Relaxed point defects in La2TiO5 (Pnma)

Each is one defect in a periodic cell, named by the atoms that it adds and removes. Nearby atoms may have rearranged, and its site needn't be the most stable one. Unless it was free, the lattice is the bulk crystal's, which may come from another functional.

Ti in place of one O atom (La24O59Ti13, charge -1, atomic moments summing to 0.6 μB), loosely relaxed in r2SCAN:
96
Lattice="-11.0384 0 0 0 0 -11.4307 0 -11.7866 0" pbc="T T T"
O -8.608 -6.834 -11.041
O -8.609 -2.985 -11.044
O -8.215 -10.802 -10.939
La -6.991 -8.657 -10.819
La -7.043 -4.911 -10.755
La -6.993 -1.163 -10.815
O -5.622 -6.772 -10.294
O -5.622 -3.05 -10.294
O -2.404 -10.804 -9.986
Ti -2.192 -8.798 -9.986
O -2.716 -6.852 -10.034
Ti -2.174 -4.913 -9.959
O -2.716 -2.972 -10.033
Ti -2.192 -1.03 -9.984
O -0.463 -8.73 -9.384
O -0.468 -4.911 -9.404
O -0.463 -1.09 -9.38
La -10.329 -10.803 -9.058
La -9.96 -6.905 -8.95
O -8.647 -9.003 -8.889
La -9.96 -2.915 -8.949
O -8.644 -0.819 -8.889
Ti -7.349 -10.803 -8.817
O -8.625 -4.91 -8.832
O -3.041 -8.786 -8.252
O -3.153 -4.911 -8.331
O -3.044 -1.038 -8.252
La -4.267 -10.807 -8.198
La -4.49 -6.903 -8.208
La -4.491 -2.921 -8.205
O -6.035 -9.088 -8.002
O -6.037 -0.74 -8.003
O -5.933 -4.912 -7.65
Ti -7.7 -8.813 -7.176
O -8.138 -6.878 -7.178
Ti -7.66 -4.912 -7.193
O -8.141 -2.944 -7.179
Ti -7.7 -1.014 -7.175
O -8.273 -10.807 -7.035
O -0.163 -10.802 -6.902
O -0.062 -6.851 -6.841
O -0.064 -2.965 -6.84
La -1.467 -8.811 -6.416
La -1.496 -4.91 -6.443
La -1.471 -1.006 -6.418
O -2.973 -10.803 -6.091
O -3.028 -6.861 -6.11
O -3.028 -2.958 -6.109
O -7.955 -8.828 -5.267
O -8.035 -4.914 -5.329
O -7.952 -1.002 -5.267
La -9.494 -10.81 -5.019
La -9.515 -6.881 -4.991
La -9.517 -2.95 -4.989
O -10.942 -4.916 -4.563
O -10.901 -8.863 -4.532
O -10.905 -0.969 -4.534
Ti -3.354 -10.802 -4.263
O -2.871 -8.84 -4.297
Ti -3.371 -6.882 -4.267
O -2.886 -4.911 -4.296
Ti -3.37 -2.936 -4.266
O -2.87 -0.98 -4.296
O -5.091 -10.803 -3.817
O -5.091 -6.893 -3.782
O -5.09 -2.928 -3.78
La -6.584 -8.85 -3.267
La -6.552 -4.912 -3.273
La -6.58 -0.97 -3.266
O -7.903 -6.87 -3.089
O -7.896 -2.952 -3.088
O -7.957 -10.806 -3.024
O -2.378 -10.804 -2.619
O -2.397 -6.884 -2.634
O -2.396 -2.937 -2.633
La -1.01 -8.836 -2.46
La -1.062 -4.911 -2.495
La -1.009 -0.983 -2.459
O -10.604 -6.855 -2.029
O -10.598 -2.966 -2.05
O -10.606 -10.802 -1.666
Ti -8.903 -6.857 -1.482
Ti -8.903 -2.962 -1.484
O -8.434 -8.812 -1.396
O -8.395 -4.911 -1.444
O -8.439 -1.008 -1.396
Ti -8.835 -10.803 -1.347
O -5.385 -8.865 -1.189
O -5.398 -4.913 -1.216
O -5.385 -0.961 -1.185
La -3.904 -10.807 -0.697
La -3.994 -6.874 -0.724
La -3.995 -2.953 -0.725
O -2.427 -8.823 -0.438
O -2.462 -4.911 -0.403
O -2.427 -1.003 -0.437

Ti in place of one O atom (La24O59Ti13, charge -3, atomic moments summing to 0.3 μB), loosely relaxed in r2SCAN:
96
Lattice="-11.0384 0 0 0 0 -11.4307 0 -11.7866 0" pbc="T T T"
O -8.608 -6.854 -11.031
O -8.766 -2.999 -10.996
O -8.246 -10.819 -10.95
La -7.037 -1.22 -10.882
La -6.951 -8.679 -10.754
La -7.071 -4.895 -10.776
O -5.656 -6.728 -10.284
O -5.644 -3.072 -10.281
O -2.227 -10.835 -9.978
Ti -2.23 -8.774 -9.983
O -2.76 -6.819 -10.031
O -2.756 -2.992 -10.029
Ti -2.194 -1.012 -9.981
Ti -2.192 -4.904 -9.94
O -0.489 -4.912 -9.358
O -0.471 -1.136 -9.281
La -10.42 -10.795 -9.169
O -0.487 -8.721 -9.188
Ti -7.376 -10.868 -8.856
O -8.634 -9.032 -8.886
La -9.956 -6.936 -8.931
La -9.958 -2.913 -8.894
O -8.659 -0.812 -8.863
O -8.602 -4.918 -8.809
La -4.252 -10.796 -8.302
O -3.18 -4.912 -8.315
O -6.082 -9.172 -8.246
O -3.07 -8.762 -8.202
La -4.522 -6.92 -8.207
La -4.503 -2.897 -8.215
O -3.047 -1.045 -8.238
O -6.035 -0.751 -8.036
O -5.925 -4.899 -7.577
O -8.184 -6.869 -7.16
Ti -7.661 -4.868 -7.163
O -8.11 -2.946 -7.151
Ti -7.639 -8.717 -7.118
Ti -7.684 -1.018 -7.142
O -8.055 -10.801 -6.971
O -0.09 -10.81 -6.957
O -0.072 -6.823 -6.827
O -0.081 -2.981 -6.789
La -1.443 -8.814 -6.475
La -1.516 -4.902 -6.441
La -1.451 -0.998 -6.45
O -2.944 -10.802 -6.118
O -3.019 -6.856 -6.108
O -3.045 -2.947 -6.114
O -8.056 -4.924 -5.315
O -7.939 -8.771 -5.249
O -7.982 -1.023 -5.238
La -9.458 -10.797 -5.08
La -9.543 -6.866 -4.969
La -9.574 -2.942 -4.884
O -10.895 -8.869 -4.552
O -10.977 -4.955 -4.554
O -10.913 -0.893 -4.556
Ti -3.357 -10.808 -4.294
O -2.88 -8.838 -4.308
Ti -3.367 -6.886 -4.27
O -2.894 -4.897 -4.29
Ti -3.369 -2.922 -4.267
O -2.857 -0.984 -4.316
O -5.103 -10.819 -3.894
O -5.089 -6.887 -3.791
O -5.087 -2.914 -3.765
La -6.552 -8.861 -3.255
La -6.545 -4.896 -3.256
O -7.904 -2.981 -3.169
La -6.61 -0.993 -3.23
O -7.884 -6.874 -3.079
O -7.967 -10.789 -3.043
O -2.39 -10.808 -2.641
O -2.388 -6.877 -2.641
O -2.406 -2.927 -2.626
La -1.03 -8.85 -2.482
La -1.055 -4.885 -2.485
La -0.991 -0.983 -2.469
O -10.559 -2.934 -2.299
O -10.593 -6.877 -2.04
O -10.631 -10.779 -1.628
Ti -8.892 -6.91 -1.476
Ti -8.863 -3.016 -1.461
Ti -8.846 -10.828 -1.355
O -8.401 -8.81 -1.389
O -8.383 -4.932 -1.434
O -8.508 -0.971 -1.426
O -5.371 -8.869 -1.194
O -5.353 -4.953 -1.219
O -5.37 -0.879 -1.177
La -3.858 -10.804 -0.666
La -3.979 -6.881 -0.712
La -4.011 -2.937 -0.718
O -2.38 -8.802 -0.453
O -2.441 -4.899 -0.403
O -2.392 -1.032 -0.442

Ti in place of one La atom (La23O60Ti13, charge +1), loosely relaxed in r2SCAN:
96
Lattice="-11.0384 0 0 0 0 -11.4307 0 -11.7866 0" pbc="T T T"
O -8.504 -10.804 -11.044
O -8.569 -6.907 -11.02
O -8.572 -2.913 -11.02
La -7.03 -8.867 -10.734
La -7.035 -4.908 -10.727
La -7.03 -0.955 -10.735
O -5.632 -6.878 -10.275
O -5.631 -2.942 -10.276
O -5.624 -10.805 -10.239
O -2.682 -10.805 -10.001
O -2.646 -6.868 -10.011
Ti -2.146 -4.912 -9.969
O -2.646 -2.955 -10.011
Ti -2.139 -8.865 -9.947
Ti -2.139 -0.959 -9.947
O -0.427 -4.911 -9.456
O -0.492 -8.818 -9.321
O -0.492 -1.005 -9.322
La -10.036 -6.919 -9
La -10.035 -2.903 -9
O -8.679 -4.911 -8.805
O -8.766 -9.068 -8.706
O -8.766 -0.755 -8.706
Ti -9.502 -10.805 -8.388
O -3.147 -8.835 -8.332
O -3.118 -4.911 -8.337
O -3.147 -0.988 -8.332
La -4.457 -10.805 -8.172
La -4.467 -6.871 -8.2
La -4.467 -2.951 -8.201
O -5.971 -4.911 -7.723
O -5.96 -8.833 -7.648
O -5.96 -0.99 -7.649
O -8.131 -6.915 -7.205
Ti -7.68 -4.911 -7.226
O -8.131 -2.908 -7.205
O -10.808 -10.805 -7.145
O -8.158 -10.805 -7.053
Ti -7.65 -8.747 -7.114
Ti -7.651 -1.075 -7.114
O -0.049 -6.856 -6.868
O -0.048 -2.965 -6.868
La -1.473 -8.793 -6.505
La -1.474 -1.029 -6.504
La -1.493 -4.91 -6.436
O -2.844 -10.804 -6.149
O -2.96 -6.888 -6.137
O -2.961 -2.932 -6.138
O -8.047 -4.912 -5.383
O -7.972 -8.833 -5.294
O -7.972 -0.989 -5.294
La -9.549 -6.863 -4.972
La -9.548 -2.96 -4.972
La -9.508 -10.804 -4.852
O -10.927 -8.884 -4.623
O -10.93 -4.911 -4.553
O -10.927 -0.939 -4.623
Ti -3.331 -10.804 -4.305
O -2.859 -8.838 -4.335
Ti -3.355 -6.882 -4.28
O -2.874 -4.911 -4.329
Ti -3.355 -2.939 -4.281
O -2.859 -0.983 -4.334
O -5.072 -10.803 -3.889
O -5.08 -6.879 -3.806
O -5.08 -2.942 -3.807
La -6.514 -8.835 -3.234
La -6.535 -4.911 -3.243
La -6.513 -0.985 -3.236
O -7.866 -10.804 -3.066
O -7.894 -6.868 -3.087
O -7.893 -2.953 -3.087
O -2.426 -10.804 -2.639
O -2.408 -6.877 -2.638
O -2.408 -2.945 -2.639
La -1.071 -8.847 -2.484
La -1.064 -4.912 -2.474
La -1.071 -0.973 -2.484
O -10.558 -10.804 -2.11
O -10.578 -6.89 -2.05
O -10.578 -2.931 -2.053
Ti -8.883 -6.882 -1.468
Ti -8.884 -2.935 -1.469
Ti -8.882 -10.802 -1.444
O -8.385 -8.835 -1.419
O -8.406 -4.91 -1.397
O -8.385 -0.985 -1.42
O -5.417 -4.911 -1.162
O -5.409 -8.853 -1.139
O -5.41 -0.969 -1.139
La -3.98 -10.805 -0.674
La -3.997 -6.878 -0.687
La -3.997 -2.944 -0.687
O -2.448 -8.843 -0.395
O -2.484 -4.91 -0.396
O -2.448 -0.98 -0.395
